Relaxed structures from a DFT study of Br2 adsorbed on amorphous HfO2 with 6.7 OH per nm²

They can include metastable forms and reference structures, such as a clean host or a free molecule. Learned potentials proposed many of the starting structures, and made any amorphous part.

A slab (Br2H14Hf28O63), relaxed in r2SCAN+rVV10 with the first 49 atoms held:
107
Lattice="11.0452 0 0 -0.3012 10.8186 0 0 0 30" pbc="T T F"
H 3.936 6.808 5
O 4.146 7.473 5.655
H 0.503 1.544 6.021
H 2.618 3.776 6.006
O 1.034 0.885 6.479
O 1.971 3.436 6.627
H 6.892 8.544 6.691
O 1.544 9.102 6.869
O 9.528 8.735 7.066
Hf 3.057 7.979 7.209
H 4.377 10.627 7.22
O 2.018 6.307 7.3
O 4.565 9.685 7.311
O 6.901 8.257 7.61
Hf -0.088 9.996 7.559
O 10.165 4.413 7.75
Hf 2.333 1.742 7.914
O 4.261 1.958 7.916
Hf 1.026 4.792 7.981
H 6.879 6.044 7.958
O 9.872 0.572 8.287
O 6.962 5.309 8.578
O 7.571 2.533 8.751
Hf 8.725 8.243 8.782
O 1.72 0.124 8.932
Hf 5.617 9.168 9.042
O 1.548 3.061 9.13
Hf 8.717 4.309 9.109
O 3.958 7.954 9.117
Hf 5.618 2.347 9.356
O 9.403 6.454 9.389
O 10.53 9.066 9.431
O 5.564 0.263 9.567
Hf 8.797 1.012 9.78
O 7.66 9.826 9.836
O 0.983 5.385 9.872
O 5.046 4.194 9.951
O 6.887 7.56 9.973
O 9.74 2.813 10.215
Hf 6.206 5.764 10.69
O 1.466 8.172 10.661
Hf 0.733 10.249 10.7
Hf -0.152 6.857 10.828
Hf 0.517 3.438 10.92
O 7.726 4.499 10.956
O 4.279 2.079 11.061
O 6.846 1.814 11.203
Hf 3.387 7.977 11.179
O 5.192 9.052 11.168
O 9.957 0.169 11.262
O 0.98 1.482 11.337
O 4.177 6.116 11.329
O 2.798 10.182 11.542
Hf 5.141 0.293 11.639
O 10.294 5.042 11.609
Hf 7.389 8.701 11.742
Hf 4.026 4.002 11.776
O 9.414 8.102 11.794
O 2.086 3.88 12.153
O 6.762 6.888 12.472
O 6.691 10.461 12.484
Hf 7.469 3.106 12.583
O 5.787 4.266 12.588
O 0.455 9.912 12.727
O 0.402 6.873 12.92
Hf 10.793 1.072 12.992
O -0.065 3.163 13.236
O 3.026 8.12 13.239
O 8.861 1.738 13.253
O 4.433 0.138 13.535
Hf 10.256 5.169 13.597
Hf 10.17 8.608 13.754
O 7.938 8.782 13.843
Hf 2.248 10.095 13.769
O 8.286 4.668 13.854
H 5.766 4.964 13.85
O 6.544 1.862 14.046
O 3.207 5.205 13.999
Hf 7.911 0.144 14.139
O 1.576 1.23 14.065
O 3.908 2.861 14.248
Hf 1.874 3.334 14.16
Hf 1.954 6.809 14.377
Hf 7.407 6.766 14.412
O 9.63 10.529 14.384
O 9.456 6.847 14.601
O 0.771 5.062 14.818
O 5.839 5.409 14.769
O 0.998 8.629 14.855
Hf 4.927 1.343 15.082
O 3.11 10.709 15.712
O 6.244 10.734 15.703
Hf 4.221 4.695 15.793
O 6.619 7.717 15.971
H 6.155 9.814 16.019
Br 8.343 3.957 16.093
O 2.398 3.583 16.229
O 2.982 6.472 16.163
H 2.516 10.771 16.465
O 5.105 2.846 16.564
H 6.061 7.193 16.57
H 1.725 4.11 16.675
H 3.186 6.933 16.98
H 5.749 2.89 17.282
O 4.985 5.567 17.44
H 5.68 5.19 17.986
Br 8.129 3.319 18.396

A slab (Br2H14Hf28O63), relaxed in r2SCAN+rVV10 with the first 49 atoms held:
107
Lattice="11.0452 0 0 -0.3012 10.8186 0 0 0 30" pbc="T T F"
H 3.936 6.808 5
O 4.146 7.473 5.655
H 0.503 1.544 6.021
H 2.618 3.776 6.006
O 1.034 0.885 6.479
O 1.971 3.436 6.627
H 6.892 8.544 6.691
O 1.544 9.102 6.869
O 9.528 8.735 7.066
Hf 3.057 7.979 7.209
H 4.377 10.627 7.22
O 2.018 6.307 7.3
O 4.565 9.685 7.311
O 6.901 8.257 7.61
Hf -0.088 9.996 7.559
O 10.165 4.413 7.75
Hf 2.333 1.742 7.914
O 4.261 1.958 7.916
Hf 1.026 4.792 7.981
H 6.879 6.044 7.958
O 9.872 0.572 8.287
O 6.962 5.309 8.578
O 7.571 2.533 8.751
Hf 8.725 8.243 8.782
O 1.72 0.124 8.932
Hf 5.617 9.168 9.042
O 1.548 3.061 9.13
Hf 8.717 4.309 9.109
O 3.958 7.954 9.117
Hf 5.618 2.347 9.356
O 9.403 6.454 9.389
O 10.53 9.066 9.431
O 5.564 0.263 9.567
Hf 8.797 1.012 9.78
O 7.66 9.826 9.836
O 0.983 5.385 9.872
O 5.046 4.194 9.951
O 6.887 7.56 9.973
O 9.74 2.813 10.215
Hf 6.206 5.764 10.69
O 1.466 8.172 10.661
Hf 0.733 10.249 10.7
Hf -0.152 6.857 10.828
Hf 0.517 3.438 10.92
O 7.726 4.499 10.956
O 4.279 2.079 11.061
O 6.846 1.814 11.203
Hf 3.387 7.977 11.179
O 5.192 9.052 11.168
O 9.96 0.173 11.26
O 0.997 1.483 11.34
O 4.175 6.125 11.346
Hf 5.174 0.302 11.638
O 10.279 5.052 11.6
O 2.785 10.182 11.557
Hf 4.04 3.956 11.808
O 9.419 8.098 11.806
Hf 7.388 8.708 11.751
O 2.078 3.991 12.146
O 6.742 6.912 12.471
O 6.706 10.472 12.506
Hf 7.481 3.151 12.588
O 5.803 4.319 12.596
O 0.442 9.909 12.728
O 0.407 6.84 12.945
Hf 10.773 1.069 12.98
O -0.044 3.165 13.154
O 8.859 1.759 13.275
O 3.01 8.119 13.26
O 4.457 0.087 13.528
Hf 10.214 5.139 13.584
O 8.267 4.739 13.769
Hf 10.147 8.616 13.76
Hf 2.245 10.103 13.752
O 3.877 2.81 13.864
H 5.796 4.912 13.906
O 7.949 8.78 13.85
O 6.528 1.899 14.032
O 1.551 1.232 14.066
Hf 1.883 3.306 14.095
O 3.183 5.244 14.114
Hf 7.899 0.177 14.175
Hf 7.439 6.732 14.382
Hf 1.919 6.856 14.385
O 9.619 10.539 14.384
O 9.483 6.842 14.623
O 5.876 5.365 14.832
O 0.75 4.99 14.897
O 0.987 8.656 14.87
Hf 4.847 1.438 14.975
O 3.077 10.797 15.692
O 6.151 10.801 15.685
Hf 4.214 4.858 15.861
O 6.69 7.657 15.983
H 6.008 9.894 16.005
O 2.647 3.381 16.133
Br 10.297 3.625 16.219
O 2.915 6.564 16.218
H 2.739 0.112 16.397
O 5.235 3.008 16.405
H 6.187 3.115 16.54
H 6.13 7.178 16.612
H 1.999 3.527 16.83
Br 8.642 2.056 16.955
H 3.055 7.057 17.029
O 4.91 5.721 17.539
H 5.543 5.268 18.1

A slab (Br2H14Hf28O63), relaxed in r2SCAN+rVV10 with the first 49 atoms held:
107
Lattice="11.0452 0 0 -0.3012 10.8186 0 0 0 30" pbc="T T F"
H 3.936 6.808 5
O 4.146 7.473 5.655
H 0.503 1.544 6.021
H 2.618 3.776 6.006
O 1.034 0.885 6.479
O 1.971 3.436 6.627
H 6.892 8.544 6.691
O 1.544 9.102 6.869
O 9.528 8.735 7.066
Hf 3.057 7.979 7.209
H 4.377 10.627 7.22
O 2.018 6.307 7.3
O 4.565 9.685 7.311
O 6.901 8.257 7.61
Hf -0.088 9.996 7.559
O 10.165 4.413 7.75
Hf 2.333 1.742 7.914
O 4.261 1.958 7.916
Hf 1.026 4.792 7.981
H 6.879 6.044 7.958
O 9.872 0.572 8.287
O 6.962 5.309 8.578
O 7.571 2.533 8.751
Hf 8.725 8.243 8.782
O 1.72 0.124 8.932
Hf 5.617 9.168 9.042
O 1.548 3.061 9.13
Hf 8.717 4.309 9.109
O 3.958 7.954 9.117
Hf 5.618 2.347 9.356
O 9.403 6.454 9.389
O 10.53 9.066 9.431
O 5.564 0.263 9.567
Hf 8.797 1.012 9.78
O 7.66 9.826 9.836
O 0.983 5.385 9.872
O 5.046 4.194 9.951
O 6.887 7.56 9.973
O 9.74 2.813 10.215
Hf 6.206 5.764 10.69
O 1.466 8.172 10.661
Hf 0.733 10.249 10.7
Hf -0.152 6.857 10.828
Hf 0.517 3.438 10.92
O 7.726 4.499 10.956
O 4.279 2.079 11.061
O 6.846 1.814 11.203
Hf 3.387 7.977 11.179
O 5.192 9.052 11.168
O 9.973 0.151 11.252
O 0.986 1.48 11.335
O 4.176 6.114 11.331
O 2.791 10.176 11.548
Hf 5.155 0.299 11.635
O 10.302 5.04 11.6
Hf 7.389 8.708 11.748
Hf 4.028 4 11.775
O 9.412 8.086 11.791
O 2.087 3.877 12.162
O 6.743 6.9 12.475
O 6.675 10.454 12.509
Hf 7.488 3.123 12.607
O 5.781 4.248 12.604
O 0.443 9.908 12.734
O 0.389 6.876 12.926
Hf 10.798 1.072 12.97
O 8.855 1.69 13.189
O -0.074 3.151 13.22
O 3.018 8.112 13.241
O 4.418 0.171 13.522
Hf 10.232 5.145 13.586
O 8.289 4.691 13.802
Hf 10.177 8.572 13.755
O 7.986 8.792 13.836
Hf 2.25 10.09 13.76
H 5.81 4.869 13.911
O 3.216 5.205 14.012
O 1.569 1.226 14.065
O 6.577 1.869 14.103
Hf 7.907 0.144 14.163
Hf 1.868 3.324 14.164
O 3.9 2.857 14.269
Hf 7.428 6.693 14.377
Hf 1.944 6.797 14.379
O 9.667 10.541 14.453
O 9.467 6.831 14.624
O 0.761 5.04 14.819
O 5.896 5.314 14.832
O 0.996 8.618 14.862
Hf 4.926 1.334 15.087
O 3.107 10.695 15.704
O 6.179 10.667 15.668
Hf 4.211 4.684 15.8
O 6.637 7.659 15.937
H 6.085 9.736 15.951
O 2.402 3.56 16.241
O 2.976 6.471 16.161
Br 9.629 1.306 16.316
H 6.076 7.153 16.546
H 2.517 10.735 16.462
O 5.14 2.842 16.577
H 1.73 4.08 16.698
H 3.169 6.92 16.988
H 5.935 2.917 17.116
O 4.921 5.562 17.477
Br 8.803 2.988 17.761
H 5.532 5.151 18.09
